Relaxed structures from a DFT study of a vacancy of Si next to a vacancy of Si in Si (Fd-3m)

They can include metastable forms and reference structures, such as a clean host or a free molecule. Learned potentials proposed many of the starting structures, and made any amorphous part.

A periodic cell (Si214, charge -2), relaxed in HSE06:
214
Lattice="16.3327 0 0 0 0 16.3327 0 -16.3327 0" pbc="T T T"
Si 0.684 -15.657 0.684
Si 6.124 -15.653 0.677
Si 11.581 -15.658 0.683
Si 3.401 -12.931 0.677
Si 8.849 -12.933 0.678
Si 14.299 -12.941 0.686
Si 0.682 -10.211 0.683
Si 6.122 -10.206 0.678
Si 11.572 -10.211 0.683
Si 3.396 -7.474 0.683
Si 8.844 -7.483 0.683
Si 14.294 -7.486 0.688
Si 0.681 -4.758 0.685
Si 6.114 -4.756 0.686
Si 11.569 -4.761 0.688
Si 3.398 -2.038 0.684
Si 8.844 -2.04 0.683
Si 14.297 -2.041 0.685
Si 4.763 -14.292 2.04
Si 10.215 -14.294 2.041
Si 2.04 -11.578 2.05
Si 7.488 -11.567 2.039
Si 12.937 -11.572 2.045
Si 4.761 -8.84 2.041
Si 10.211 -8.844 2.044
Si 7.482 -6.118 2.045
Si 7.477 -0.682 2.05
Si 15.658 -14.302 2.058
Si 15.658 -8.844 2.053
Si 2.043 -6.107 2.06
Si 12.937 -6.118 2.052
Si 4.753 -3.397 2.058
Si 10.211 -3.397 2.053
Si 15.662 -3.393 2.055
Si 2.043 -0.679 2.056
Si 12.948 -0.679 2.059
Si 8.85 -15.653 3.403
Si 14.325 -15.673 3.443
Si 3.409 -15.646 3.412
Si 0.693 -12.952 3.424
Si 6.126 -12.928 3.401
Si 11.58 -12.937 3.409
Si 3.401 -10.204 3.403
Si 8.849 -10.206 3.405
Si 14.299 -10.214 3.413
Si 0.679 -7.467 3.42
Si 6.118 -7.475 3.409
Si 11.573 -7.482 3.409
Si 8.841 -4.756 3.413
Si 14.3 -4.754 3.418
Si 3.382 -4.73 3.443
Si 0.685 -2.037 3.43
Si 6.103 -2.029 3.424
Si 11.587 -2.043 3.42
Si 2.035 -14.331 4.803
Si 7.487 -14.291 4.764
Si 12.945 -14.3 4.773
Si 4.763 -11.567 4.764
Si 10.215 -11.569 4.766
Si 15.658 -11.586 4.775
Si 2.041 -8.842 4.769
Si 7.486 -8.84 4.766
Si 12.941 -8.841 4.771
Si 4.754 -6.11 4.773
Si 10.214 -6.114 4.771
Si 15.673 -6.084 4.798
Si 7.469 -3.397 4.774
Si 12.97 -3.382 4.797
Si 2.055 -3.339 4.838
Si 4.724 -0.687 4.803
Si 10.213 -0.681 4.769
Si 15.716 -0.667 4.838
Si 11.582 -15.662 6.134
Si 6.115 -15.646 6.118
Si 14.325 -12.97 6.145
Si 3.409 -12.94 6.118
Si 8.85 -12.931 6.126
Si 0.684 -10.212 6.129
Si 6.124 -10.204 6.126
Si 11.581 -10.211 6.131
Si 3.393 -7.473 6.134
Si 8.844 -7.474 6.131
Si 14.302 -7.469 6.13
Si 11.585 -4.753 6.13
Si 6.085 -4.73 6.145
Si 8.843 -2.038 6.129
Si 0.854 -15.778 6.25
Si 0.667 -4.689 6.189
Si 14.366 -2.055 6.188
Si 3.277 -1.867 6.25
Si 15.716 -14.366 7.473
Si 4.724 -14.331 7.492
Si 10.213 -14.297 7.486
Si 2.043 -11.583 7.484
Si 7.477 -11.577 7.487
Si 12.948 -11.587 7.484
Si 4.758 -8.842 7.486
Si 10.211 -8.844 7.488
Si 15.657 -8.843 7.489
Si 2.037 -6.097 7.49
Si 7.468 -6.107 7.484
Si 12.952 -6.103 7.498
Si 10.212 -3.398 7.489
Si 4.689 -3.339 7.472
Si 7.471 -0.679 7.484
Si 12.957 -0.685 7.49
Si 15.777 -3.277 7.66
Si 3.277 -15.778 8.672
Si 8.843 -15.657 8.844
Si 0.685 -12.958 8.842
Si 6.103 -12.952 8.834
Si 11.587 -12.948 8.848
Si 3.398 -10.212 8.844
Si 8.844 -10.211 8.845
Si 14.297 -10.213 8.846
Si 0.679 -7.471 8.848
Si 6.107 -7.468 8.848
Si 11.578 -7.477 8.846
Si 8.842 -4.758 8.846
Si 14.331 -4.724 8.84
Si 6.097 -2.037 8.842
Si 11.583 -2.043 8.848
Si 14.366 -15.716 8.86
Si 3.339 -4.689 8.86
Si 2.055 -14.366 10.144
Si 1.868 -3.278 10.083
Si 15.777 -0.855 10.082
Si 4.689 -0.667 10.144
Si 7.469 -14.302 10.202
Si 12.97 -14.325 10.187
Si 4.753 -11.586 10.202
Si 10.211 -11.581 10.202
Si 15.662 -11.582 10.198
Si 12.931 -8.85 10.206
Si 2.039 -8.843 10.203
Si 7.474 -8.844 10.202
Si 4.73 -6.085 10.187
Si 10.204 -6.124 10.206
Si 15.646 -6.115 10.214
Si 7.473 -3.393 10.198
Si 12.939 -3.409 10.214
Si 10.212 -0.684 10.203
Si 0.667 -15.716 11.494
Si 6.085 -15.673 11.535
Si 3.382 -12.97 11.535
Si 0.687 -4.724 11.529
Si 3.339 -2.055 11.494
Si 14.331 -2.035 11.529
Si 11.585 -15.658 11.558
Si 8.841 -12.941 11.561
Si 14.3 -12.945 11.559
Si 0.681 -10.213 11.563
Si 6.114 -10.214 11.561
Si 11.569 -10.215 11.566
Si 3.397 -7.469 11.558
Si 8.84 -7.486 11.566
Si 14.291 -7.487 11.568
Si 6.11 -4.754 11.56
Si 11.567 -4.763 11.568
Si 8.842 -2.041 11.563
Si 4.754 -14.3 12.915
Si 10.214 -14.299 12.919
Si 15.673 -14.325 12.889
Si 2.043 -11.587 12.912
Si 7.482 -11.572 12.923
Si 12.937 -11.58 12.923
Si 15.654 -8.851 12.929
Si 4.756 -8.841 12.919
Si 10.206 -8.849 12.927
Si 2.029 -6.103 12.908
Si 7.475 -6.118 12.923
Si 12.928 -6.127 12.932
Si 4.73 -3.382 12.89
Si 10.204 -3.401 12.929
Si 15.646 -3.409 12.92
Si 2.037 -0.685 12.902
Si 7.468 -0.679 12.912
Si 12.952 -0.693 12.908
Si 3.393 -15.662 14.278
Si 8.844 -15.658 14.279
Si 14.302 -15.658 14.274
Si 0.679 -12.948 14.273
Si 6.118 -12.937 14.28
Si 11.573 -12.937 14.287
Si 3.396 -10.211 14.279
Si 8.844 -10.211 14.288
Si 14.294 -10.215 14.291
Si 0.682 -7.477 14.282
Si 6.118 -7.482 14.287
Si 11.567 -7.488 14.293
Si 3.397 -4.753 14.274
Si 8.84 -4.761 14.291
Si 14.291 -4.763 14.292
Si 0.679 -2.043 14.276
Si 6.107 -2.043 14.273
Si 11.578 -2.04 14.282
Si 2.041 -14.297 15.647
Si 7.486 -14.294 15.645
Si 12.941 -14.299 15.646
Si 4.761 -11.569 15.645
Si 10.211 -11.572 15.649
Si 15.658 -11.581 15.649
Si 2.04 -8.844 15.649
Si 7.483 -8.844 15.649
Si 4.756 -6.114 15.646
Si 2.038 -3.398 15.648
Si 7.474 -3.397 15.649
Si 4.758 -0.681 15.647
Si 10.211 -0.682 15.649
Si 15.657 -0.684 15.648
Si 12.933 -8.849 15.654
Si 10.206 -6.122 15.654
Si 15.654 -6.124 15.656
Si 12.931 -3.401 15.656
